Relaxed surfaces of Dy15TlO25 (P1)

Miller indices refer to the conventional cell with roughly a = 9.3 Å, b = 9.2 Å, c = 9.1 Å, alpha = 70.6°, beta = 70.8°, gamma = 109.7°. A slab's termination, or an adsorbate's site, needn't be the most stable one. Unless it was free, the lattice is the bulk crystal's, which may come from another functional.

A (11-1) slab (60 Dy, 100 O and 4 Tl atoms), relaxed in r2SCAN with the first 74 atoms held:
164
Lattice="14.9844 0 0 7.3621 13.0692 0 0 0 26.8277" pbc="T T F"
O 7.479 3.997 11.009
O 15.137 4.527 11.019
O 9.146 1.308 11.138
O 16.649 7.231 11.109
O 7.648 10.819 11.166
O 10.914 4.33 11.271
O 13.063 7.331 11.326
O 9.409 7.761 11.271
Dy 13.019 5.092 11.612
Dy 9.055 5.546 11.61
Dy 12.679 12.188 11.573
Dy 15.144 2.24 11.661
Dy 11.369 8.849 11.66
Dy 3.658 2.121 11.803
Dy 11.168 2.108 11.846
Dy 14.974 8.487 11.825
Dy 7.368 8.647 11.818
O 13.414 10.095 11.781
Tl 5.55 5.034 11.895
Dy 7.209 1.964 12.048
Dy 17.019 5.188 12.017
Dy 18.409 8.475 11.999
Dy 9.211 12.205 12.003
Dy 16.687 12.175 12.025
Dy 20.679 11.758 12.088
O 13.178 2.96 12.445
O 20.332 9.537 12.38
O 16.684 9.913 12.36
O 18.787 12.956 12.377
O 7.109 6.477 12.535
O 14.584 12.798 12.621
O 14.882 0.211 12.653
O 3.955 6.355 12.668
O 3.751 0.134 12.881
O 1.864 3.038 12.889
O 5.368 3.119 12.968
O 12.645 10.396 13.001
O 9.414 5.334 13.827
O 12.941 5.537 13.837
O 10.965 8.404 13.83
O 10.828 2.201 14.063
O 14.921 8.309 14.087
O 7.594 8.839 14.097
O 7.727 2.062 14.245
O 16.588 5.62 14.216
O 9.106 11.543 14.187
O 18.355 8.642 14.349
O 16.85 12.073 14.35
O 20.505 11.643 14.404
Dy 11.449 0.091 14.739
Dy 12.758 3.431 14.652
Dy 7.601 6.552 14.74
Dy 5.476 9.404 14.691
Dy 16.496 9.858 14.689
O 13.493 1.337 14.859
Dy 3.625 6.42 14.924
Dy 11.099 6.433 14.881
Dy 7.431 12.799 14.903
Dy 14.809 12.959 14.897
Tl 12.991 9.346 14.973
Dy 9.29 3.448 15.081
Dy 16.767 3.418 15.104
Dy 14.651 6.276 15.126
Dy 9.476 9.5 15.096
Dy 10.866 12.787 15.077
Dy 5.774 3.001 15.167
O 1.779 1.156 15.439
O 5.427 0.78 15.459
O 3.882 4.199 15.455
O 5.635 7.272 15.524
O 14.55 10.789 15.614
O 14.664 4.041 15.699
O 7.339 4.523 15.732
O 11.397 10.667 15.747
O 16.761 9.831 7.814
O 20.389 9.832 7.774
O 18.62 12.981 7.835
O 6.127 5.806 7.936
O 7.621 0.115 8.106
O 18.352 6.537 8.157
O 7.426 12.82 8.179
O 3.494 0.02 8.254
O 5.59 2.972 8.314
O 9.17 2.993 8.266
O 1.986 3.388 8.322
O 15.102 6.468 8.278
O 9.092 9.978 8.291
Dy 5.596 0.782 8.58
Dy 1.639 1.188 8.612
Dy 3.938 4.482 8.554
Dy 5.171 7.841 8.561
Dy 18.596 10.852 8.593
Tl 13.083 0.645 8.748
Dy 15.171 11.026 8.721
Dy 7.417 4.143 8.777
Dy 15.036 4.378 8.846
Dy 16.746 7.869 8.833
Dy 10.971 10.921 8.834
Dy 9.561 0.898 8.874
Dy 7.076 10.715 8.9
Dy 10.878 4.106 9.073
Dy 13.292 7.415 9.108
Dy 9.203 7.924 9.068
O 11.391 8.607 9.24
O 12.839 5.18 9.272
O 9.231 5.667 9.274
O 5.78 5.706 9.398
O 13.04 11.658 9.395
O 14.602 2.208 9.469
O 11.534 2.093 9.643
O 7.109 8.38 9.632
O 14.746 8.965 9.653
O 18.666 8.845 9.836
O 16.8 11.804 9.86
O 20.245 11.787 9.938
O 1.977 1.051 10.777
O 5.484 1.213 10.775
O 3.679 4.197 10.789
O 10.738 10.936 10.991
O 11.194 4.45 15.965
O 9.308 7.351 15.974
O 12.771 1.649 16.123
O 12.811 7.42 16.057
O 16.87 9.693 16.889
O 20.356 9.815 16.913
O 18.384 12.683 16.857
O 7.662 0.149 17.129
O 7.527 12.561 17.103
O 18.227 6.462 17.155
O 9.101 2.859 17.273
O 15.181 6.316 17.323
O 9.094 9.968 17.284
O 1.963 3.348 17.467
O 10.771 12.973 17.504
Dy 1.529 1.093 17.629
O 5.595 2.825 17.561
O 5.855 5.632 17.582
Dy 5.578 0.58 17.666
Dy 3.914 4.42 17.674
Dy 7.481 4.237 17.928
Dy 14.736 4.162 17.861
Dy 5.225 7.746 17.861
Dy 11.171 10.655 17.914
Dy 15.055 10.888 17.897
Dy 9.652 0.705 18.032
Dy 7.017 10.576 18.046
Dy 10.943 4.09 18.109
Dy 9.2 7.715 18.13
Dy 16.718 7.905 18.06
Dy 18.536 10.784 18.148
Dy 13.186 7.345 18.204
Tl 13.05 0.728 18.36
O 12.865 5.14 18.526
O 9.231 5.479 18.501
O 11.27 8.501 18.501
O 13.04 11.603 18.475
O 14.734 2.058 18.593
O 7.193 8.422 18.645
O 14.743 8.792 18.634
O 11.338 2.022 18.781
O 18.548 8.7 18.936
O 5.545 5.386 19.021
O 16.748 11.814 18.958
O 20.4 11.783 19.042

A (11-1) slab (60 Dy, 100 O and 4 Tl atoms), relaxed in r2SCAN with the first 70 atoms held:
164
Lattice="14.9844 0 0 7.3621 13.0692 0 0 0 27.6208" pbc="T T F"
O 1.973 1.022 11.574
O 5.5 1.225 11.585
O 3.523 4.092 11.577
O 7.479 3.997 11.835
O 15.137 4.527 11.845
O 10.749 10.958 11.81
O 16.649 7.231 11.934
O 9.146 1.308 11.964
O 7.648 10.819 11.992
O 10.914 4.33 12.097
O 9.409 7.761 12.097
O 13.063 7.331 12.151
Dy 13.019 5.092 12.438
Dy 9.055 5.546 12.436
Dy 12.679 12.188 12.399
Dy 15.144 2.24 12.487
Dy 11.369 8.849 12.486
Dy 3.658 2.121 12.629
Dy 7.368 8.647 12.644
O 13.414 10.095 12.607
Dy 11.168 2.108 12.671
Tl 5.55 5.034 12.721
Dy 14.974 8.487 12.651
Dy 17.019 5.188 12.843
Dy 18.409 8.475 12.825
Dy 9.211 12.205 12.829
Dy 7.209 1.964 12.874
Dy 20.679 11.758 12.914
Dy 16.687 12.175 12.851
O 20.332 9.537 13.206
O 16.684 9.913 13.186
O 18.787 12.956 13.203
O 13.178 2.96 13.271
O 7.109 6.477 13.361
O 14.584 12.798 13.447
O 14.882 0.211 13.479
O 3.955 6.355 13.494
O 3.751 0.134 13.707
O 1.864 3.038 13.714
O 5.368 3.119 13.794
O 12.645 10.396 13.827
O 9.414 5.334 14.653
O 12.941 5.537 14.663
O 10.965 8.404 14.656
O 10.828 2.201 14.889
O 14.921 8.309 14.913
O 7.594 8.839 14.923
O 16.588 5.62 15.042
O 9.106 11.543 15.013
O 7.727 2.062 15.071
O 18.355 8.642 15.175
O 20.505 11.643 15.23
O 16.85 12.073 15.176
Dy 12.758 3.431 15.477
Dy 5.476 9.404 15.516
Dy 16.496 9.858 15.515
Dy 11.449 0.091 15.565
Dy 7.601 6.552 15.566
O 13.493 1.337 15.685
Dy 3.625 6.42 15.75
Dy 11.099 6.433 15.707
Dy 7.431 12.799 15.729
Dy 14.809 12.959 15.723
Tl 12.991 9.346 15.799
Dy 9.29 3.448 15.907
Dy 16.767 3.418 15.93
Dy 9.476 9.5 15.922
Dy 10.866 12.787 15.903
Dy 5.774 3.001 15.992
Dy 14.651 6.276 15.952
O 12.961 3.163 8.604
O 16.77 9.813 8.648
O 20.386 9.841 8.609
O 18.625 12.978 8.652
O 6.177 5.838 8.79
O 7.608 0.108 8.93
O 7.37 12.852 8.912
O 18.36 6.514 8.998
O 3.504 0.024 9.064
O 5.559 2.999 9.138
O 9.183 2.969 9.105
O 1.895 3.358 9.057
O 15.066 6.443 9.092
O 9.073 10.004 9.129
Tl 13.077 0.893 9.345
Dy 5.583 0.801 9.398
Dy 1.627 1.188 9.412
Dy 3.826 4.411 9.382
Dy 5.173 7.842 9.381
Dy 18.605 10.861 9.445
Dy 14.77 4.27 9.525
Dy 15.166 11.013 9.539
Dy 7.465 4.157 9.607
Dy 9.542 0.894 9.719
Dy 16.712 7.82 9.664
Dy 7.065 10.763 9.718
Dy 10.971 10.925 9.657
Dy 11.053 3.997 9.757
Dy 13.275 7.434 9.938
Dy 9.203 7.906 9.895
O 9.223 5.671 10.06
O 11.372 8.637 10.065
O 12.789 5.333 10.226
O 5.747 5.696 10.201
O 13.045 11.659 10.211
O 14.661 2.099 10.37
O 11.48 1.984 10.518
O 7.095 8.378 10.457
O 14.77 8.976 10.48
O 18.669 8.838 10.658
O 16.795 11.793 10.68
O 20.26 11.859 10.722
O 5.397 0.777 16.324
O 1.809 1.197 16.284
O 3.903 4.181 16.304
O 5.642 7.204 16.393
O 14.521 10.797 16.444
O 14.672 4.017 16.522
O 7.285 4.559 16.557
O 11.403 10.694 16.598
O 11.185 4.448 16.786
O 9.304 7.352 16.797
O 12.765 1.643 16.946
O 12.81 7.424 16.883
O 16.87 9.683 17.704
O 20.37 9.807 17.713
O 18.384 12.675 17.675
O 7.662 0.143 17.949
O 18.241 6.45 17.948
O 7.538 12.559 17.921
O 9.08 2.876 18.095
O 15.186 6.311 18.144
O 9.104 9.967 18.104
O 1.955 3.358 18.328
O 5.616 2.846 18.368
O 10.773 12.984 18.366
Dy 5.583 0.588 18.51
Dy 1.532 1.101 18.467
Dy 3.939 4.423 18.493
Dy 14.733 4.153 18.686
Dy 7.423 4.347 18.721
Dy 5.255 7.642 18.695
Dy 15.057 10.884 18.727
Dy 11.174 10.675 18.756
Dy 9.649 0.704 18.85
Dy 10.92 4.089 18.93
Dy 16.73 7.893 18.872
Dy 7.016 10.559 18.857
Dy 13.191 7.346 19.031
Dy 9.222 7.732 18.958
Dy 18.553 10.76 18.952
Tl 13.043 0.718 19.186
O 12.856 5.143 19.34
O 5.676 5.532 19.255
O 9.23 5.504 19.313
O 11.29 8.517 19.337
O 13.052 11.61 19.315
O 14.72 2.051 19.421
O 7.213 8.414 19.458
O 14.762 8.784 19.462
O 11.331 2.018 19.599
O 18.581 8.661 19.73
O 16.761 11.802 19.769
O 20.4 11.77 19.854

A (113) slab (60 Dy, 100 O and 4 Tl atoms), relaxed in r2SCAN with the first 76 atoms held:
164
Lattice="15.0438 0 0 -7.4632 13.1607 0 0 0 26.5588" pbc="T T F"
O 10.919 6.447 10.933
O 0.297 13.044 10.939
O 0.104 0.324 10.967
O 1.711 3.055 11.064
O 7.836 6.632 11.08
O 1.748 10.149 11.092
O 3.474 0.078 11.219
O -5.489 9.706 11.218
O -2.538 10.387 11.174
O -1.069 10.475 11.244
Dy 7.77 2.099 11.538
Dy -2.125 5.368 11.571
Tl -3.687 8.492 11.625
Dy -5.796 11.944 11.565
Dy 5.7 12.413 11.576
Dy -1.85 12.537 11.568
Dy 11.283 2.242 11.745
Dy 3.757 2.266 11.721
Dy 7.525 8.81 11.743
Dy 0.126 8.653 11.764
Dy -0.248 2.368 11.928
Dy 1.913 5.206 11.928
Dy 3.56 8.98 11.948
Dy 2.128 12.228 11.931
Dy 9.357 5.208 11.951
Dy 5.858 5.7 11.995
O 4.002 4.44 12.189
O 1.903 7.444 12.288
O 5.513 7.958 12.262
O 5.787 1.46 12.44
O -1.703 7.469 12.402
O 7.25 11.008 12.396
O 7.406 4.089 12.539
O -0.223 4.673 12.526
O 4.125 11.101 12.518
O 13.003 1.156 12.799
O 9.478 1.279 12.791
O 11.354 4.278 12.782
O -3.828 8.942 13.793
O -1.919 12 13.761
O -5.436 12.089 13.76
O 3.386 2.056 13.978
O 7.808 8.653 13.984
O 0.152 9.094 14.012
O 0.303 2.241 14.125
O 9.259 5.758 14.136
O 1.759 11.824 14.109
O 4.973 5.995 14.219
O 2.022 5.315 14.263
O 6.442 6.084 14.288
O 3.521 8.847 14.264
Dy 5.386 0.977 14.616
Dy 1.714 7.552 14.61
Dy -1.833 8.021 14.621
Dy 5.66 8.145 14.613
Dy 7.818 10.868 14.583
Tl 3.824 4.101 14.67
Dy 7.636 4.262 14.809
Dy -0.008 4.419 14.788
Dy -3.713 11.012 14.79
Dy 3.804 11.035 14.766
Dy 1.824 0.817 14.996
Dy 9.424 0.814 14.973
Dy 13.369 1.308 15.04
Dy 11.07 4.588 14.993
Dy 9.639 7.837 14.976
Dy -0.201 11.137 14.973
O 11.513 0.048 15.234
O 9.414 3.052 15.333
O -2.02 3.567 15.307
O 5.807 3.078 15.447
O -0.283 6.617 15.44
O 5.834 10.229 15.484
O 7.287 0.281 15.571
O -3.408 6.71 15.563
O 7.453 12.858 15.584
O 3.781 4.527 7.783
O 1.948 7.67 7.766
O 5.582 7.706 7.772
O 12.289 1.605 7.905
O 13.749 1.553 7.958
O 0.158 4.315 8.025
O 3.52 10.9 8.026
O 7.617 4.665 8.098
O 9.434 1.025 8.158
O 1.741 1.345 8.244
O 11.057 4.472 8.193
O 0.276 11.043 8.247
O 9.297 7.487 8.262
Dy 9.209 3.24 8.534
Dy -1.891 3.672 8.539
Dy 3.77 6.633 8.516
Tl 3.767 12.933 8.531
Dy 0.356 6.432 8.611
Dy 5.34 9.688 8.634
Dy 5.638 3.776 8.671
Dy 11.206 6.583 8.747
Dy 7.579 0.008 8.779
Dy 0.08 0.051 8.806
Dy 2.093 3.487 8.765
Dy 7.29 6.759 8.817
Dy 1.863 9.6 8.816
O -3.415 8.876 8.935
Dy 3.472 0.273 9.019
Dy 9.461 9.532 8.995
Dy -1.542 10.121 9.059
O -5.624 11.795 9.186
O -2.03 12.392 9.16
O 7.176 2.196 9.389
O -1.763 5.841 9.424
O 5.907 11.896 9.36
O 4.136 2.299 9.539
O 7.33 9.147 9.539
O -0.15 8.457 9.557
O 5.478 5.589 9.819
O 1.979 5.668 9.782
O 3.841 8.669 9.77
O 13.08 3.198 10.701
O 9.561 3.326 10.708
O 11.167 0.193 10.775
O -2.006 9.921 15.827
O -5.511 10.054 15.844
O -3.643 13.042 15.845
O 3.708 4.562 16.807
O 5.531 7.632 16.774
O 2.082 7.651 16.79
O 0.273 4.206 16.988
O 7.742 4.706 17.009
O 3.368 10.792 16.953
O 9.311 7.415 17.139
O 1.65 1.322 17.188
O 0.353 11.059 17.151
O 9.584 0.818 17.396
O 10.978 4.47 17.373
O 12.421 1.697 17.456
O 13.901 1.682 17.5
Dy 9.175 3.134 17.546
Dy -1.855 3.828 17.539
Tl 3.925 12.824 17.598
Dy 7.372 0.055 17.744
Dy 5.679 3.597 17.743
Dy 0.292 6.475 17.732
Dy -3.638 6.74 17.733
Dy 5.396 9.726 17.748
Dy 7.193 6.809 17.837
Dy 7.681 12.939 17.751
Dy 2.213 3.523 17.937
Dy 1.892 9.45 17.936
Dy 3.563 0.166 18.003
Dy 3.786 6.604 18.046
Dy 9.436 9.634 17.985
Dy -1.632 10.025 17.992
O 7.318 2.178 18.26
O -1.752 5.837 18.323
O -3.539 8.885 18.335
O 5.753 11.973 18.279
O -5.58 11.851 18.379
O -1.978 12.231 18.357
O 4.017 2.253 18.455
O -0.084 8.579 18.468
O 7.385 9.001 18.458
O 5.638 5.567 18.74
O 1.995 5.517 18.807
O 3.762 8.701 18.814

A (-131) slab (60 Dy, 100 O and 4 Tl atoms), relaxed in r2SCAN with the first 70 atoms held:
164
Lattice="14.9709 0 0 -7.2962 13.1061 0 0 0 27.4452" pbc="T T F"
O 2.105 1.115 11.499
O 5.594 1.222 11.519
O 3.765 4.21 11.527
O 0.313 4.631 11.766
O -3.87 11.015 11.78
O 9.248 1.352 11.912
O 7.67 4.019 11.873
O 1.817 7.326 11.885
O 8.046 10.829 11.896
O 11.079 4.375 12.031
O -1.648 7.415 12.025
O 9.673 7.803 12.044
Dy 0.321 2.432 12.315
Dy -1.801 5.151 12.392
Dy 5.718 5.162 12.442
Dy 9.229 5.606 12.39
Dy -3.356 8.894 12.399
Dy -1.906 12.119 12.384
O 14.635 0.26 12.633
Dy 3.787 2.149 12.568
Dy 11.288 2.168 12.585
Dy 7.664 8.728 12.562
Dy 0.137 8.617 12.749
Tl 5.838 11.679 12.737
Dy 7.309 1.989 12.814
Dy 2.228 5.297 12.786
Dy 3.603 8.533 12.757
Dy 2.058 12.24 12.758
Dy -5.466 12.313 12.754
O 5.58 9.523 13.11
O 1.938 10.003 13.147
O 4.136 13.046 13.133
O -1.655 3.011 13.242
O 7.286 6.588 13.193
O -1.549 10.061 13.313
O 4.155 6.43 13.399
O -0.019 12.837 13.373
O 3.842 0.11 13.626
O 2.06 3.166 13.621
O 5.496 3.222 13.63
O 0.37 0.785 13.815
O 9.653 5.462 14.571
O -1.829 5.569 14.591
O -3.658 8.558 14.6
O 7.86 8.978 14.839
O 10.973 2.256 14.853
O 0.247 8.366 14.945
O 7.919 2.071 14.968
O 1.825 5.699 14.985
O -5.606 11.673 14.958
O 3.656 8.723 15.103
O 5.9 11.763 15.098
O 2.25 12.151 15.116
Dy 7.869 6.78 15.387
Dy 11.488 0.135 15.471
Dy 12.937 3.36 15.456
Dy -1.705 9.509 15.514
Dy 5.747 9.499 15.464
Dy 1.806 9.954 15.462
Dy 11.334 6.497 15.641
Dy 0.241 13.075 15.634
O 7.212 4.608 15.706
Dy 3.865 6.515 15.657
Tl 5.711 2.92 15.809
Dy 1.931 3.481 15.831
Dy 9.378 3.554 15.827
Dy -3.82 12.88 15.829
Dy 7.685 12.964 15.822
Dy -0.114 6.336 15.886
Dy -5.195 9.645 15.859
O 2.166 9.939 8.51
O 5.742 9.824 8.58
O 4.039 13.05 8.586
O 8.937 5.993 8.743
O 7.671 0.275 8.835
O 3.588 6.625 8.895
O -7.151 12.854 8.941
O 3.593 0.028 8.984
O 5.722 3.109 9.021
O 2.137 3.407 9.008
O 9.268 3.047 9.116
O 0.312 6.535 9.073
O -5.488 10.06 9.067
Dy 1.721 1.198 9.346
O -0.396 9.193 9.336
Dy 3.948 10.921 9.284
Dy 0.566 11.239 9.313
Dy 5.655 0.874 9.37
Dy 4.039 4.538 9.387
Dy 13.176 0.654 9.518
Dy 5.402 7.847 9.459
Dy 9.654 0.936 9.643
Dy 7.512 4.233 9.607
Dy 0.254 4.406 9.583
Dy 1.96 8.011 9.57
Dy 7.455 10.749 9.634
Dy -3.585 11.007 9.595
Tl -1.585 7.317 9.719
Dy 11.057 4.045 9.803
Dy 9.46 8.012 9.752
O -1.979 5.08 9.932
O -3.308 8.605 9.995
O -0.261 2.299 10.122
O 9.442 5.691 10.104
O -1.539 11.769 10.219
O 5.916 5.718 10.282
O 11.672 2.082 10.412
O 7.416 8.439 10.369
O 3.924 8.904 10.599
O 0.272 9.413 10.629
O 2.205 11.91 10.581
O 5.637 11.913 10.604
O 5.424 0.762 16.21
O 4.032 4.247 16.233
O 1.829 1.283 16.262
O 5.899 7.34 16.301
O -0.154 10.92 16.314
O 13.318 1.316 16.366
O -0.137 4.052 16.469
O -3.255 10.807 16.485
O 11.381 4.454 16.687
O 9.607 7.51 16.702
O -1.916 7.583 16.678
O 7.914 5.128 16.887
O 2.208 9.812 17.639
O 5.707 9.934 17.63
O 3.899 12.904 17.639
O 7.723 0.226 17.86
O 3.554 6.555 17.861
O 9.176 2.96 18.028
O 0.598 6.367 18.002
O -5.554 10.096 18.047
O 7.858 12.713 17.983
O 5.804 2.935 18.348
O 2.167 3.449 18.303
O -3.83 13.102 18.278
Dy 5.643 0.669 18.412
Dy 1.614 1.241 18.448
Dy 4.147 4.511 18.423
Dy -0.003 4.29 18.636
Dy 5.545 7.715 18.601
Dy -3.464 10.8 18.65
Dy 0.417 11.033 18.589
Dy 13.125 0.77 18.668
Dy 9.72 0.832 18.784
Dy 11.099 4.176 18.84
Dy 2.042 7.988 18.759
Dy 7.318 10.651 18.847
Dy 7.617 4.388 18.905
Tl -1.553 7.49 18.922
Dy 9.496 7.809 18.859
Dy 3.925 10.869 18.921
O -0.222 2.196 19.205
O -1.941 5.324 19.191
O -1.576 11.742 19.214
O 5.866 5.604 19.27
O 9.428 5.576 19.334
O -3.432 8.647 19.273
O 0.034 8.899 19.296
O 11.482 2.101 19.383
O 7.501 8.487 19.375
O 3.903 8.755 19.637
O 2.127 11.943 19.655
O 5.734 11.908 19.692

A (3-11) slab (60 Dy, 100 O and 4 Tl atoms), relaxed in r2SCAN with the first 67 atoms held:
164
Lattice="14.9709 0 0 7.4258 13.0149 0 0 0 27.8228" pbc="T T F"
O 15.22 12.962 11.705
O 18.378 6.295 11.754
O 11.064 6.825 11.764
O 16.952 3.538 11.945
O 9.425 9.486 11.893
O 18.275 13.01 11.919
O 9.123 3.069 12.032
O 5.47 3.484 12.038
O 7.611 6.46 12.082
Tl 13.012 11.889 12.23
Dy 7.185 2.009 12.337
Dy 18.325 8.573 12.347
Dy 9.527 5.278 12.376
Dy 13.017 5.648 12.361
Dy 5.498 5.698 12.368
Dy 14.859 8.552 12.429
Dy 3.662 2.188 12.569
Dy 11.163 2.166 12.582
Dy 7.415 8.693 12.595
Dy 16.528 5.55 12.798
Dy 11.366 8.792 12.806
Dy 9.232 11.683 12.753
Dy 16.68 11.663 12.824
Dy 20.239 12.077 12.762
Dy 15.168 2.334 12.92
O 7.156 10.906 13.114
O 5.372 0.832 13.233
O 1.935 0.859 13.183
O 13.192 1.268 13.161
O 11.454 4.326 13.244
O 5.331 7.913 13.166
O 18.691 10.543 13.389
O 11.31 11.065 13.391
O 14.585 4.469 13.461
O 13.173 7.545 13.607
O 16.66 7.721 13.607
O 14.513 11.431 13.858
O 15.219 10.142 13.965
O 7.545 2.229 14.564
O 5.651 5.299 14.626
O 9.116 5.461 14.588
O 10.955 1.963 14.848
O 7.797 8.63 14.799
O 3.641 2.493 14.858
O 16.972 5.154 14.987
O 10.852 8.678 15.013
O 16.954 12.221 15.039
O 9.126 11.752 15.126
O 20.443 12.167 15.132
O 15.159 2.128 15.176
Tl 5.589 7.557 15.324
Dy 10.902 4.241 15.441
Dy 7.187 10.691 15.431
Dy 2.104 0.946 15.47
Dy 5.594 1.316 15.455
Dy 13.045 1.366 15.462
Dy 7.436 4.22 15.523
Dy 14.963 4.361 15.689
Dy 11.166 10.849 15.676
Dy 18.636 10.871 15.663
Dy 16.78 7.351 15.847
Dy 9.105 1.218 15.892
Dy 3.943 4.46 15.9
Dy 9.257 7.331 15.918
Dy 12.816 7.745 15.856
Dy 15.171 11.017 16.014
O 14.703 6.574 16.208
O 1.707 1.056 8.477
O 7.334 10.863 8.495
O 13.106 1.126 8.57
O 15.039 4.31 8.645
O 5.733 6.127 8.721
O 10.953 10.665 8.826
O 18.497 11.085 8.846
O 16.575 7.462 8.943
O 15.018 10.782 8.943
O 9.398 0.872 8.999
O 9.403 7.818 9.011
O 12.971 7.807 9.026
O 3.315 4.339 9.149
Tl 13.156 3.188 9.154
Dy 22.323 12.938 9.171
Dy 14.661 6.372 9.268
Dy 16.928 9.668 9.321
Dy 12.964 10.018 9.336
Dy 20.453 10.128 9.421
Dy 10.698 12.829 9.359
Dy 18.466 6.486 9.533
Dy 16.627 2.964 9.649
Dy 11.133 6.659 9.594
Dy 8.996 9.905 9.611
Dy 14.98 12.923 9.565
Dy 11.382 0.14 9.656
Dy 9.271 2.922 9.81
Dy 5.135 3.306 9.799
Dy 7.697 6.751 9.783
O 7.092 2.222 9.956
O 9.351 5.163 9.975
O 12.746 5.173 10.114
O 5.715 5.542 10.086
O 12.833 12.305 10.065
O 18.887 8.627 10.183
O 3.757 1.779 10.37
O 11.322 2.455 10.351
O 7.018 8.742 10.379
O 9.102 12.051 10.538
O 20.621 11.937 10.551
O 14.554 2.747 10.814
O 15.225 1.435 10.865
O 14.963 6.561 11.447
O 13.086 9.641 11.531
O 16.523 9.798 11.477
O 12.885 3.611 16.277
O 16.892 9.511 16.288
O 20.324 9.489 16.307
O 13.228 9.947 16.262
O 11.492 12.989 16.313
O 11.264 6.221 16.457
O 3.875 6.746 16.462
O 7.139 0.123 16.561
O 5.764 3.219 16.679
O 9.225 3.392 16.69
O 7.092 7.056 16.973
O 7.833 5.783 17.086
O 13.172 0.901 17.614
O 1.719 1.091 17.645
O 7.493 10.976 17.626
O 15.484 4.379 17.845
O 10.96 10.579 17.873
O 18.547 11.185 17.888
O 9.468 0.771 18.056
O 3.46 4.418 18.051
O 9.569 7.867 18.123
O 16.642 7.377 18.281
O 12.977 7.862 18.279
O 15.222 10.791 18.332
Dy 14.686 6.321 18.404
Dy 17.138 9.589 18.461
Dy 13.025 10.111 18.453
Dy 11.179 6.373 18.637
Dy 3.895 6.582 18.642
Dy 10.945 12.903 18.628
Dy 7.386 0.117 18.714
Tl 13.275 3.111 18.716
Dy 20.578 10.039 18.667
Dy 11.577 0.185 18.827
Dy 1.875 2.884 18.801
Dy 8.977 9.994 18.833
Dy 14.968 0.013 18.887
Dy 9.346 3.07 18.879
Dy 5.426 3.4 18.873
Dy 7.704 6.688 19.137
O 12.956 5.197 19.204
O 18.961 8.656 19.25
O 12.936 12.162 19.245
O 7.31 2.262 19.277
O 5.76 5.579 19.337
O 3.854 1.979 19.365
O 11.319 2.34 19.43
O 9.444 5.241 19.411
O 7.262 8.799 19.554
O 14.969 2.119 19.683
O 9.231 12.005 19.664
O 20.61 11.981 19.687
